Relaxed structures from a DFT study of CH3CH2O adsorbed on Ir(111)

They can include metastable forms and reference structures, such as a clean host or a free molecule. Learned potentials proposed many of the starting structures, and made any amorphous part.

A slab (C2H5Ir96O), relaxed in rev-vdW-DF2 with the first 64 atoms held:
104
Lattice="10.9144 0 0 -5.4572 9.4522 0 0 0 30" pbc="T T F"
Ir 1.364 0.788 6
Ir 4.093 0.788 6
Ir 6.822 0.788 6
Ir 9.55 0.788 6
Ir 0 3.151 6
Ir 2.729 3.151 6
Ir 5.457 3.151 6
Ir 8.186 3.151 6
Ir -1.364 5.514 6
Ir 1.364 5.514 6
Ir 4.093 5.514 6
Ir 6.822 5.514 6
Ir -2.729 7.877 6
Ir 0 7.877 6
Ir 2.729 7.877 6
Ir 5.457 7.877 6
Ir 0 0 8.228
Ir 2.729 0 8.228
Ir 5.457 0 8.228
Ir 8.186 0 8.228
Ir -1.364 2.363 8.228
Ir 1.364 2.363 8.228
Ir 4.093 2.363 8.228
Ir 6.822 2.363 8.228
Ir -2.729 4.726 8.228
Ir 0 4.726 8.228
Ir 2.729 4.726 8.228
Ir 5.457 4.726 8.228
Ir -4.093 7.089 8.228
Ir -1.364 7.089 8.228
Ir 1.364 7.089 8.228
Ir 4.093 7.089 8.228
Ir 0 1.575 10.456
Ir 2.729 1.575 10.456
Ir 5.457 1.575 10.456
Ir 8.186 1.575 10.456
Ir -1.364 3.938 10.456
Ir 1.364 3.938 10.456
Ir 4.093 3.938 10.456
Ir 6.822 3.938 10.456
Ir -2.729 6.301 10.456
Ir 0 6.301 10.456
Ir 2.729 6.301 10.456
Ir 5.457 6.301 10.456
Ir -4.093 8.665 10.456
Ir -1.364 8.665 10.456
Ir 1.364 8.665 10.456
Ir 4.093 8.665 10.456
Ir 1.364 0.788 12.684
Ir 4.093 0.788 12.684
Ir 6.822 0.788 12.684
Ir 9.55 0.788 12.684
Ir 0 3.151 12.684
Ir 2.729 3.151 12.684
Ir 5.457 3.151 12.684
Ir 8.186 3.151 12.684
Ir -1.364 5.514 12.684
Ir 1.364 5.514 12.684
Ir 4.093 5.514 12.684
Ir 6.822 5.514 12.684
Ir -2.729 7.877 12.684
Ir 0 7.877 12.684
Ir 2.729 7.877 12.684
Ir 5.457 7.877 12.684
Ir 2.736 0.018 14.929
Ir 5.46 -0.001 14.898
Ir -1.357 2.362 14.896
Ir 1.388 2.35 14.933
Ir 4.089 2.354 14.923
Ir 6.822 2.362 14.898
Ir -2.726 4.724 14.896
Ir 0.004 4.719 14.898
Ir 2.734 4.72 14.898
Ir 5.46 4.72 14.897
Ir -4.086 7.093 14.902
Ir -1.364 7.089 14.896
Ir 1.368 7.086 14.899
Ir 4.097 7.086 14.899
Ir -5.451 9.45 14.903
Ir 2.732 9.449 14.898
Ir -0.026 1.571 17.076
Ir 5.489 1.565 17.076
Ir 8.195 1.568 17.081
Ir -1.36 3.935 17.08
Ir 4.106 3.948 17.077
Ir 6.83 3.93 17.08
Ir 1.366 3.955 17.08
Ir -2.716 6.289 17.081
Ir 0.014 6.291 17.082
Ir 2.741 6.295 17.083
Ir 5.468 6.288 17.085
Ir -4.096 8.633 17.085
Ir -1.332 8.63 17.073
Ir 1.375 8.656 17.083
Ir 4.096 8.652 17.081
Ir 2.717 1.56 17.192
O 2.752 1.477 19.157
H -3.849 9.205 19.344
H 0.753 1.285 19.662
C 1.738 0.778 19.819
C 2.076 0.634 21.291
H 3.02 0.086 21.415
H 1.274 0.086 21.806
H 2.181 1.626 21.753

A slab (C2H5Ir96O), relaxed in rev-vdW-DF2 with the first 64 atoms held:
104
Lattice="10.9144 0 0 -5.4572 9.4522 0 0 0 30" pbc="T T F"
Ir 1.364 0.788 6
Ir 4.093 0.788 6
Ir 6.822 0.788 6
Ir 9.55 0.788 6
Ir 0 3.151 6
Ir 2.729 3.151 6
Ir 5.457 3.151 6
Ir 8.186 3.151 6
Ir -1.364 5.514 6
Ir 1.364 5.514 6
Ir 4.093 5.514 6
Ir 6.822 5.514 6
Ir -2.729 7.877 6
Ir 0 7.877 6
Ir 2.729 7.877 6
Ir 5.457 7.877 6
Ir 0 0 8.228
Ir 2.729 0 8.228
Ir 5.457 0 8.228
Ir 8.186 0 8.228
Ir -1.364 2.363 8.228
Ir 1.364 2.363 8.228
Ir 4.093 2.363 8.228
Ir 6.822 2.363 8.228
Ir -2.729 4.726 8.228
Ir 0 4.726 8.228
Ir 2.729 4.726 8.228
Ir 5.457 4.726 8.228
Ir -4.093 7.089 8.228
Ir -1.364 7.089 8.228
Ir 1.364 7.089 8.228
Ir 4.093 7.089 8.228
Ir 0 1.575 10.456
Ir 2.729 1.575 10.456
Ir 5.457 1.575 10.456
Ir 8.186 1.575 10.456
Ir -1.364 3.938 10.456
Ir 1.364 3.938 10.456
Ir 4.093 3.938 10.456
Ir 6.822 3.938 10.456
Ir -2.729 6.301 10.456
Ir 0 6.301 10.456
Ir 2.729 6.301 10.456
Ir 5.457 6.301 10.456
Ir -4.093 8.665 10.456
Ir -1.364 8.665 10.456
Ir 1.364 8.665 10.456
Ir 4.093 8.665 10.456
Ir 1.364 0.788 12.684
Ir 4.093 0.788 12.684
Ir 6.822 0.788 12.684
Ir 9.55 0.788 12.684
Ir 0 3.151 12.684
Ir 2.729 3.151 12.684
Ir 5.457 3.151 12.684
Ir 8.186 3.151 12.684
Ir -1.364 5.514 12.684
Ir 1.364 5.514 12.684
Ir 4.093 5.514 12.684
Ir 6.822 5.514 12.684
Ir -2.729 7.877 12.684
Ir 0 7.877 12.684
Ir 2.729 7.877 12.684
Ir 5.457 7.877 12.684
Ir 2.733 0 14.896
Ir -1.361 2.361 14.9
Ir 1.369 2.361 14.89
Ir 4.095 2.359 14.896
Ir 6.825 2.362 14.897
Ir -2.724 4.724 14.899
Ir 0.004 4.725 14.901
Ir 5.462 4.724 14.9
Ir 2.735 4.752 14.944
Ir -4.088 7.086 14.901
Ir -1.362 7.087 14.898
Ir 1.37 7.087 14.894
Ir 4.096 7.087 14.892
Ir 0.029 9.435 14.944
Ir 2.733 9.447 14.894
Ir 5.438 9.434 14.945
Ir 0.017 1.579 17.084
Ir 2.735 1.572 17.08
Ir 5.462 1.583 17.085
Ir 8.195 1.606 17.077
Ir -1.349 3.93 17.088
Ir 1.37 3.922 17.084
Ir 4.113 3.917 17.085
Ir 6.833 3.93 17.088
Ir 2.742 6.245 17.109
Ir -2.716 6.296 17.088
Ir -0.021 6.279 17.079
Ir 5.502 6.276 17.079
Ir -4.064 8.659 17.085
Ir -1.368 8.657 17.085
Ir 1.329 8.685 17.115
Ir 4.149 8.682 17.11
O 2.734 7.861 18.563
C 2.718 7.85 20.018
H 7.281 0.356 20.209
H 9.07 0.355 20.225
H 1.816 7.289 20.308
H 3.613 7.286 20.327
C 2.715 9.262 20.553
H 2.704 9.235 21.653

A slab (C2H5Ir96O), relaxed in rev-vdW-DF2 with the first 64 atoms held:
104
Lattice="10.9144 0 0 -5.4572 9.4522 0 0 0 30" pbc="T T F"
Ir 1.364 0.788 6
Ir 4.093 0.788 6
Ir 6.822 0.788 6
Ir 9.55 0.788 6
Ir 0 3.151 6
Ir 2.729 3.151 6
Ir 5.457 3.151 6
Ir 8.186 3.151 6
Ir -1.364 5.514 6
Ir 1.364 5.514 6
Ir 4.093 5.514 6
Ir 6.822 5.514 6
Ir -2.729 7.877 6
Ir 0 7.877 6
Ir 2.729 7.877 6
Ir 5.457 7.877 6
Ir 0 0 8.228
Ir 2.729 0 8.228
Ir 5.457 0 8.228
Ir 8.186 0 8.228
Ir -1.364 2.363 8.228
Ir 1.364 2.363 8.228
Ir 4.093 2.363 8.228
Ir 6.822 2.363 8.228
Ir -2.729 4.726 8.228
Ir 0 4.726 8.228
Ir 2.729 4.726 8.228
Ir 5.457 4.726 8.228
Ir -4.093 7.089 8.228
Ir -1.364 7.089 8.228
Ir 1.364 7.089 8.228
Ir 4.093 7.089 8.228
Ir 0 1.575 10.456
Ir 2.729 1.575 10.456
Ir 5.457 1.575 10.456
Ir 8.186 1.575 10.456
Ir -1.364 3.938 10.456
Ir 1.364 3.938 10.456
Ir 4.093 3.938 10.456
Ir 6.822 3.938 10.456
Ir -2.729 6.301 10.456
Ir 0 6.301 10.456
Ir 2.729 6.301 10.456
Ir 5.457 6.301 10.456
Ir -4.093 8.665 10.456
Ir -1.364 8.665 10.456
Ir 1.364 8.665 10.456
Ir 4.093 8.665 10.456
Ir 1.364 0.788 12.684
Ir 4.093 0.788 12.684
Ir 6.822 0.788 12.684
Ir 9.55 0.788 12.684
Ir 0 3.151 12.684
Ir 2.729 3.151 12.684
Ir 5.457 3.151 12.684
Ir 8.186 3.151 12.684
Ir -1.364 5.514 12.684
Ir 1.364 5.514 12.684
Ir 4.093 5.514 12.684
Ir 6.822 5.514 12.684
Ir -2.729 7.877 12.684
Ir 0 7.877 12.684
Ir 2.729 7.877 12.684
Ir 5.457 7.877 12.684
Ir 2.736 0.002 14.906
Ir 5.46 0.003 14.901
Ir 1.395 2.344 14.947
Ir 6.801 2.341 14.944
Ir 4.096 2.362 14.89
Ir 9.554 2.353 14.907
Ir 0.003 4.71 14.894
Ir 2.729 4.725 14.893
Ir 5.463 4.721 14.898
Ir 8.188 4.71 14.89
Ir -4.089 7.086 14.898
Ir -1.36 7.086 14.897
Ir 1.367 7.085 14.901
Ir 4.098 7.088 14.899
Ir -5.451 9.448 14.9
Ir 2.73 9.447 14.902
Ir 0.011 1.558 17.089
Ir 2.747 1.586 17.148
Ir 5.463 1.586 17.144
Ir 8.201 1.561 17.089
Ir -1.357 3.929 17.083
Ir 1.367 3.942 17.084
Ir 6.841 3.938 17.081
Ir 4.099 3.996 17.059
Ir -2.718 6.279 17.081
Ir 0.014 6.278 17.081
Ir 2.734 6.304 17.083
Ir 5.479 6.302 17.085
Ir -4.089 8.645 17.082
Ir -1.351 8.585 17.051
Ir 1.384 8.645 17.084
Ir 4.106 8.659 17.089
O 4.102 1.356 18.781
H 4.047 3.319 19.504
C 4.106 2.278 19.893
H 6.251 2.3 20.134
H 3.182 2.074 20.46
C 5.351 2.071 20.724
H 5.416 1.032 21.077
H 5.327 2.739 21.598

A slab (C2H5Ir96O), relaxed in rev-vdW-DF2 with the first 64 atoms held:
104
Lattice="10.9144 0 0 -5.4572 9.4522 0 0 0 30" pbc="T T F"
Ir 1.364 0.788 6
Ir 4.093 0.788 6
Ir 6.822 0.788 6
Ir 9.55 0.788 6
Ir 0 3.151 6
Ir 2.729 3.151 6
Ir 5.457 3.151 6
Ir 8.186 3.151 6
Ir -1.364 5.514 6
Ir 1.364 5.514 6
Ir 4.093 5.514 6
Ir 6.822 5.514 6
Ir -2.729 7.877 6
Ir 0 7.877 6
Ir 2.729 7.877 6
Ir 5.457 7.877 6
Ir 0 0 8.228
Ir 2.729 0 8.228
Ir 5.457 0 8.228
Ir 8.186 0 8.228
Ir -1.364 2.363 8.228
Ir 1.364 2.363 8.228
Ir 4.093 2.363 8.228
Ir 6.822 2.363 8.228
Ir -2.729 4.726 8.228
Ir 0 4.726 8.228
Ir 2.729 4.726 8.228
Ir 5.457 4.726 8.228
Ir -4.093 7.089 8.228
Ir -1.364 7.089 8.228
Ir 1.364 7.089 8.228
Ir 4.093 7.089 8.228
Ir 0 1.575 10.456
Ir 2.729 1.575 10.456
Ir 5.457 1.575 10.456
Ir 8.186 1.575 10.456
Ir -1.364 3.938 10.456
Ir 1.364 3.938 10.456
Ir 4.093 3.938 10.456
Ir 6.822 3.938 10.456
Ir -2.729 6.301 10.456
Ir 0 6.301 10.456
Ir 2.729 6.301 10.456
Ir 5.457 6.301 10.456
Ir -4.093 8.665 10.456
Ir -1.364 8.665 10.456
Ir 1.364 8.665 10.456
Ir 4.093 8.665 10.456
Ir 1.364 0.788 12.684
Ir 4.093 0.788 12.684
Ir 6.822 0.788 12.684
Ir 9.55 0.788 12.684
Ir 0 3.151 12.684
Ir 2.729 3.151 12.684
Ir 5.457 3.151 12.684
Ir 8.186 3.151 12.684
Ir -1.364 5.514 12.684
Ir 1.364 5.514 12.684
Ir 4.093 5.514 12.684
Ir 6.822 5.514 12.684
Ir -2.729 7.877 12.684
Ir 0 7.877 12.684
Ir 2.729 7.877 12.684
Ir 5.457 7.877 12.684
Ir 5.461 -0.001 14.897
Ir -1.36 2.362 14.901
Ir 1.371 2.389 14.944
Ir 4.098 2.361 14.9
Ir 6.826 2.361 14.899
Ir -2.726 4.724 14.898
Ir 0.006 4.724 14.894
Ir 2.732 4.724 14.892
Ir 5.462 4.723 14.901
Ir -4.088 7.089 14.896
Ir -1.335 7.072 14.944
Ir 1.369 7.084 14.894
Ir 4.074 7.071 14.944
Ir -5.453 9.45 14.89
Ir -2.726 9.448 14.896
Ir 2.732 9.45 14.9
Ir 0.006 1.559 17.084
Ir 2.749 1.554 17.085
Ir 5.468 1.567 17.088
Ir 8.201 1.567 17.088
Ir -1.385 3.916 17.079
Ir 1.378 3.882 17.109
Ir 4.137 3.913 17.079
Ir 6.835 3.933 17.088
Ir -2.732 6.294 17.085
Ir -0.035 6.323 17.116
Ir 2.785 6.319 17.11
Ir 5.486 6.296 17.085
Ir -4.087 8.661 17.08
Ir -1.36 8.672 17.085
Ir 1.374 8.695 17.077
Ir 4.11 8.668 17.084
O 1.371 5.498 18.563
C 1.363 5.486 20.018
H 2.296 7.425 20.222
H 0.507 7.461 20.214
H 0.453 4.941 20.313
H 2.25 4.906 20.322
C 1.389 6.897 20.554
H 1.384 6.871 21.654

A slab (C2H5Ir96O), relaxed in rev-vdW-DF2 with the first 64 atoms held:
104
Lattice="10.9144 0 0 -5.4572 9.4522 0 0 0 30" pbc="T T F"
Ir 1.364 0.788 6
Ir 4.093 0.788 6
Ir 6.822 0.788 6
Ir 9.55 0.788 6
Ir 0 3.151 6
Ir 2.729 3.151 6
Ir 5.457 3.151 6
Ir 8.186 3.151 6
Ir -1.364 5.514 6
Ir 1.364 5.514 6
Ir 4.093 5.514 6
Ir 6.822 5.514 6
Ir -2.729 7.877 6
Ir 0 7.877 6
Ir 2.729 7.877 6
Ir 5.457 7.877 6
Ir 0 0 8.228
Ir 2.729 0 8.228
Ir 5.457 0 8.228
Ir 8.186 0 8.228
Ir -1.364 2.363 8.228
Ir 1.364 2.363 8.228
Ir 4.093 2.363 8.228
Ir 6.822 2.363 8.228
Ir -2.729 4.726 8.228
Ir 0 4.726 8.228
Ir 2.729 4.726 8.228
Ir 5.457 4.726 8.228
Ir -4.093 7.089 8.228
Ir -1.364 7.089 8.228
Ir 1.364 7.089 8.228
Ir 4.093 7.089 8.228
Ir 0 1.575 10.456
Ir 2.729 1.575 10.456
Ir 5.457 1.575 10.456
Ir 8.186 1.575 10.456
Ir -1.364 3.938 10.456
Ir 1.364 3.938 10.456
Ir 4.093 3.938 10.456
Ir 6.822 3.938 10.456
Ir -2.729 6.301 10.456
Ir 0 6.301 10.456
Ir 2.729 6.301 10.456
Ir 5.457 6.301 10.456
Ir -4.093 8.665 10.456
Ir -1.364 8.665 10.456
Ir 1.364 8.665 10.456
Ir 4.093 8.665 10.456
Ir 1.364 0.788 12.684
Ir 4.093 0.788 12.684
Ir 6.822 0.788 12.684
Ir 9.55 0.788 12.684
Ir 0 3.151 12.684
Ir 2.729 3.151 12.684
Ir 5.457 3.151 12.684
Ir 8.186 3.151 12.684
Ir -1.364 5.514 12.684
Ir 1.364 5.514 12.684
Ir 4.093 5.514 12.684
Ir 6.822 5.514 12.684
Ir -2.729 7.877 12.684
Ir 0 7.877 12.684
Ir 2.729 7.877 12.684
Ir 5.457 7.877 12.684
Ir 0.001 -0.001 14.899
Ir 8.191 0.009 14.922
Ir 6.85 2.345 14.942
Ir 9.54 2.349 14.93
Ir 1.364 2.362 14.895
Ir 4.101 2.363 14.895
Ir -2.724 4.72 14.899
Ir 0.002 4.72 14.895
Ir 2.731 4.724 14.893
Ir 5.462 4.718 14.898
Ir -4.089 7.087 14.898
Ir -1.361 7.086 14.898
Ir 1.37 7.091 14.902
Ir 4.095 7.088 14.9
Ir -2.726 9.45 14.898
Ir 0.006 9.45 14.897
Ir 0.038 1.568 17.076
Ir 2.736 1.569 17.083
Ir 5.428 1.567 17.073
Ir 1.374 3.931 17.079
Ir 4.098 3.934 17.078
Ir -1.348 3.952 17.075
Ir 6.823 3.959 17.078
Ir -2.716 6.295 17.083
Ir 0.011 6.291 17.085
Ir 2.738 6.29 17.079
Ir 5.47 6.292 17.082
Ir 1.358 8.643 17.084
Ir 4.13 8.632 17.08
Ir -4.075 8.656 17.082
Ir -1.358 8.656 17.082
Ir 8.184 1.568 17.193
O 8.108 1.594 19.157
H 1.631 9.233 19.345
H 4.081 8.713 19.47
C 7.783 0.458 19.924
C 3.549 9.127 20.356
H 7.211 0.819 20.801
H 9.715 0.319 20.895
H 3.261 8.278 20.993
